Relaxed structures: 4H SiC(11-20) on Cmc21 Zn2PN3(100)

1 cell of SiC(11-20) on 2 of Zn2PN3(100), with [1-100] along [010]; the film is strained by +2.1% and −2.2% in the plane and −0.1% along its normal. The learned potential PET-MAD placed the film on the substrate, for up to three pairs of terminations. DFT then relaxed up to 6 Å on each side of the interface, with the rest of the substrate held and the rest of the film rigid, and the same atoms of each slab alone.

The interface (48 C, 48 N, 16 P, 48 Si and 32 Zn atoms), relaxed in r2SCAN+rVV10:
192
Lattice="0 5.4378 0 -9.8398 0 0 0 0 50.4" pbc="T T F"
N -7.852 1.644 7.553
N -2.932 1.644 7.553
Zn -9.748 1.952 7.639
Zn -4.828 1.952 7.639
Zn -7.286 3.486 7.641
Zn -2.366 3.486 7.641
N -5.393 3.795 7.554
N -0.473 3.795 7.554
N -5.73 0.652 8.922
N -0.81 0.652 8.922
P -7.446 0.882 8.903
P -2.526 0.882 8.903
P -4.986 4.558 8.904
P -0.066 4.558 8.904
N -8.19 4.788 8.924
N -3.27 4.788 8.924
N -7.843 1.648 10.281
N -2.923 1.648 10.281
N -5.383 3.79 10.281
N -0.463 3.79 10.281
Zn -9.835 1.855 10.505
Zn -4.915 1.855 10.505
Zn -7.375 3.583 10.504
Zn -2.455 3.583 10.504
Zn -7.383 0.866 12.054
Zn -2.463 0.866 12.054
Zn -4.925 4.571 12.054
Zn -0.005 4.571 12.054
N -5.39 1.066 12.258
N -0.47 1.066 12.258
N -7.85 4.371 12.258
N -2.93 4.371 12.258
P -4.982 1.851 13.602
P -0.062 1.851 13.602
N -8.201 2.075 13.602
N -3.281 2.075 13.602
N -5.741 3.363 13.602
N -0.821 3.363 13.602
P -7.442 3.587 13.602
P -2.522 3.587 13.602
N -5.39 1.066 14.946
N -0.47 1.066 14.946
N -7.85 4.371 14.946
N -2.93 4.371 14.946
Zn -7.38 0.866 15.136
Zn -2.46 0.866 15.136
Zn -4.92 4.572 15.136
Zn -0.001 4.572 15.136
Zn -4.92 1.853 16.723
Zn -0.001 1.853 16.723
Zn -7.38 3.584 16.723
Zn -2.46 3.584 16.723
N -7.85 1.653 16.913
N -2.93 1.653 16.913
N -5.39 3.785 16.913
N -0.47 3.785 16.913
N -5.741 0.644 18.256
N -0.821 0.644 18.256
P -7.442 0.868 18.256
P -2.522 0.868 18.256
P -4.982 4.57 18.256
P -0.062 4.57 18.256
N -8.201 4.794 18.256
N -3.281 4.794 18.256
N -7.853 1.676 19.588
N -2.93 1.651 19.604
N -5.384 3.79 19.607
N -0.479 3.769 19.596
Zn -0.001 1.839 19.797
Zn -4.921 1.859 19.785
Zn -7.378 3.603 19.817
Zn -2.467 3.585 19.821
Zn -2.428 0.817 21.342
Zn -7.386 0.902 21.355
Zn -9.838 4.506 21.386
Zn -4.901 4.614 21.363
N -0.448 0.986 21.555
N -5.414 1.084 21.557
N -7.855 4.435 21.582
N -2.923 4.359 21.645
N -3.256 1.987 22.791
N -8.214 2.14 22.824
N -5.714 3.434 22.833
P -0.047 1.766 22.901
P -4.945 1.905 22.857
N -0.816 3.258 22.858
P -2.493 3.457 22.913
P -7.429 3.67 22.932
N -0.428 0.891 24.243
N -5.363 1.248 24.243
Zn -7.319 1.242 24.315
N -7.809 4.427 24.302
Zn -2.441 0.625 24.42
N -2.909 4.071 24.372
Zn -4.902 4.394 24.441
Zn -9.828 4.308 24.519
Si -4.917 1.21 26.022
Si -9.829 1.455 25.976
C -3.119 1.452 26.044
Si -2.463 3.175 26
C -0.631 3.179 26.023
C -8.044 1.197 26.096
Si -7.38 4.9 26.074
C -5.571 4.931 26.168
C -0.647 0.436 27.457
Si -2.505 0.469 27.515
Si -7.419 2.177 27.528
C -5.559 2.218 27.491
C -8.038 3.962 27.524
C -3.096 4.099 27.499
Si -0.055 4.06 27.531
Si -4.954 4.004 27.58
Si -0.043 1.326 29.04
C -8.022 1.292 29.075
Si -4.964 1.303 29.057
C -3.103 1.341 29.069
Si -2.496 3.145 29.052
C -0.635 3.132 29.067
Si -7.419 4.926 29.066
C -5.553 4.938 29.098
Si -2.505 0.41 30.595
C -0.639 0.399 30.581
Si -7.427 2.22 30.599
C -5.559 2.234 30.59
C -8.028 4.022 30.599
Si -4.965 4.035 30.614
C -3.104 4.043 30.594
Si -0.048 4.031 30.601
C -8.026 1.315 32.133
Si -4.969 1.323 32.133
C -3.106 1.313 32.133
Si -0.049 1.308 32.133
Si -2.506 3.115 32.133
C -0.637 3.109 32.133
Si -7.426 4.952 32.133
C -5.557 4.957 32.133
Si -2.506 0.396 33.668
C -0.637 0.39 33.669
Si -7.426 2.233 33.668
C -5.557 2.238 33.669
C -8.026 4.034 33.668
Si -4.969 4.041 33.668
C -3.106 4.032 33.669
Si -0.049 4.027 33.669
C -8.026 1.315 35.204
Si -4.969 1.323 35.204
C -3.106 1.313 35.205
Si -0.049 1.308 35.204
Si -2.506 3.115 35.204
C -0.637 3.109 35.204
Si -7.426 4.952 35.204
C -5.557 4.957 35.204
Si -2.506 0.396 36.739
C -0.637 0.39 36.74
Si -7.426 2.233 36.739
C -5.557 2.238 36.74
C -8.026 4.034 36.739
Si -4.969 4.041 36.739
C -3.106 4.032 36.74
Si -0.049 4.027 36.74
C -8.028 1.313 38.27
Si -4.971 1.319 38.272
C -3.108 1.317 38.269
Si -0.051 1.309 38.271
Si -2.507 3.118 38.278
C -0.639 3.11 38.274
Si -7.428 4.949 38.277
C -5.56 4.957 38.273
Si -2.504 0.399 39.787
C -0.636 0.406 39.804
Si -7.424 2.232 39.787
C -5.556 2.225 39.805
C -8.024 4.038 39.82
Si -4.972 4.029 39.794
C -3.105 4.031 39.819
Si -0.052 4.039 39.793
C -8.046 1.297 41.351
Si -4.979 1.3 41.377
C -3.127 1.336 41.351
Si -0.059 1.331 41.374
Si -2.513 3.12 41.403
C -0.658 3.109 41.359
Si -7.431 4.951 41.401
C -5.577 4.96 41.359
Si -2.413 0.197 42.611
Si -7.332 2.436 42.613
Si -4.859 3.839 42.646
Si -9.777 4.231 42.646
C -0.692 0.384 42.807
C -5.613 2.247 42.81
C -8.057 4.02 42.886
C -3.138 4.051 42.887

The strained slab of 4H SiC(11-20) alone (48 C and 48 Si atoms), relaxed in r2SCAN+rVV10:
96
Lattice="0 5.4378 0 -9.8398 0 0 0 0 30.24" pbc="T T F"
C -8.047 1.303 6.645
C -3.128 1.324 6.645
C -0.691 3.089 6.744
C -5.611 4.975 6.744
Si -4.858 1.139 6.876
Si -9.778 1.487 6.875
Si -2.412 2.923 6.934
Si -7.332 5.141 6.933
Si -2.507 0.403 8.138
Si -7.428 2.224 8.138
C -0.649 0.386 8.186
C -5.569 2.241 8.186
C -8.041 4.013 8.204
Si -4.976 4.026 8.179
Si -0.056 4.039 8.179
C -3.122 4.052 8.204
C -8.014 1.321 9.735
C -3.094 1.306 9.735
Si -4.957 1.306 9.753
Si -0.037 1.321 9.754
Si -2.497 3.115 9.76
C -0.63 3.125 9.754
C -5.55 4.939 9.755
Si -7.416 4.95 9.76
Si -2.5 0.4 11.274
C -0.632 0.391 11.278
Si -7.42 2.227 11.274
C -5.552 2.236 11.278
C -8.021 4.03 11.285
Si -4.962 4.038 11.284
C -3.101 4.034 11.285
Si -0.042 4.026 11.284
C -8.018 1.314 12.817
Si -4.962 1.321 12.817
C -3.098 1.312 12.818
Si -0.041 1.307 12.817
Si -2.498 3.114 12.817
C -0.629 3.107 12.818
Si -7.418 4.951 12.817
C -5.549 4.956 12.817
Si -2.498 0.395 14.353
C -0.629 0.389 14.353
Si -7.418 2.232 14.352
C -5.549 2.237 14.353
C -8.018 4.033 14.353
Si -4.962 4.04 14.352
C -3.098 4.031 14.353
Si -0.041 4.026 14.353
C -8.018 1.314 15.888
Si -4.962 1.321 15.888
C -3.098 1.312 15.889
Si -0.041 1.307 15.888
Si -2.498 3.114 15.888
C -0.629 3.107 15.889
Si -7.418 4.951 15.888
C -5.549 4.956 15.888
Si -2.498 0.395 17.424
C -0.629 0.389 17.424
Si -7.418 2.232 17.423
C -5.549 2.237 17.424
C -8.018 4.033 17.424
Si -4.962 4.04 17.423
C -3.098 4.031 17.424
Si -0.041 4.026 17.424
C -8.02 1.312 18.954
Si -4.964 1.318 18.956
C -3.101 1.316 18.953
Si -0.043 1.308 18.955
Si -2.5 3.117 18.962
C -0.631 3.109 18.958
Si -7.42 4.948 18.961
C -5.552 4.956 18.958
Si -2.496 0.398 20.471
C -0.628 0.405 20.488
Si -7.416 2.231 20.471
C -5.548 2.224 20.489
C -8.017 4.037 20.504
Si -4.964 4.028 20.478
C -3.097 4.03 20.503
Si -0.044 4.038 20.477
C -8.039 1.296 22.035
C -3.119 1.335 22.035
C -0.651 3.108 22.043
C -5.569 4.959 22.043
Si -4.971 1.299 22.061
Si -0.051 1.33 22.058
Si -2.505 3.119 22.087
Si -7.423 4.95 22.085
Si -2.405 0.196 23.295
Si -7.324 2.434 23.297
Si -4.851 3.838 23.33
Si -9.77 4.23 23.33
C -0.685 0.383 23.492
C -5.605 2.245 23.494
C -8.049 4.019 23.571
C -3.13 4.05 23.572
